Crystal record: Ti4Zr4Bi3Sb (Amm2)

Ti4Zr4Bi3Sb was built from ScZrBi (I4/mmm; itself a constructed crystal) by replacing Sc by Ti, then replacing 25% of the Bi by Sb in an ordered pattern.

The DFT code relaxed the cell in r2SCAN, with the DFT code's soft PAW datasets, plane waves to 500 eV, Gaussian smearing of 0.1 eV. A copy was also relaxed with the hybrid HSEsol, PBEsol and the machine-learned potential PET-OMat-S.

Computing times, on virtual CPUs of a shared AMD EPYC server
Method | k-points | One run
r2SCAN | 6×6×6 | 3.1 min on 1 CPU
PBEsol | 6×6×6 | 88 s on 1 CPU
HSEsol | 6×6×6 | 1.7 min on 12 CPUs
PET-OMat-S | n/a | under 1 s on 1 CPU
PBEsol+DMFT (w2dynamics) | 6×6×6 | not given
One run is the wall time to compute the 12-atom cell from scratch, at fixed geometry with those k-points, plus any analysis of its bands, orbitals and charges, which differs between methods. DMFT's k-points and times are for primitive cells, which can have fewer atoms, and one run covers its bands and all the iterations of its loop.

HSEsol tends to make a metal's bands too wide and its moments too large, so a GGA is often nearer to measurement. HSEsol is HSE06's screened hybrid on PBEsol in place of PBE. The density of states is a broadened average over interpolated bands, and can be 20% or more from the value at the Fermi level itself.

Orthorhombic, Amm2 (No. 38), with a = 5.890 Å, b = 5.890 Å, c = 15.201 Å
Ti 2a (0, 0, 0.1679), 2b (1/2, 0, 0.6615), 2b (1/2, 0, 0.3374), 2a (0, 0, 0.8381)
Zr 8f (0.249, 0.249, 0.4985)
Sb 2a (0, 0, 0.3520)
Bi 2b (1/2, 0, 0.8482), 2b (1/2, 0, 0.1500), 2a (0, 0, 0.6507)

Property | r2SCAN | HSEsol | PBEsol | PET-OMat-S
Formation energy (eV/atom) | −0.306 | n/a | −0.301 | −0.228
Volume per atom (Å³) | 21.97 | 21.04 | 21.22 | 22.36
Density of states within 0.4 eV of E_F (states/eV per atom) | 0.98 | 0.66 | 1.01 | n/a

It has no band gap in r2SCAN, and the states at the Fermi level are mainly Ti d and Zr d. It has none in HSEsol either. Dynamical mean-field theory (PBEsol+DMFT in w2dynamics; U = 3.7 eV and J = 0.57 eV on Ti d; a static U of 2 eV on Sb p) describes the paramagnet at 600 K. Such results depend on U and J, and some true Mott insulators stay metals. The paramagnet is a Fermi liquid. It has a mass enhancement of 1.3 and no large unscreened d moment.

At 0 K, r2SCAN finds it unstable, with imaginary vibration at the zone centre (down to 49i cm⁻¹).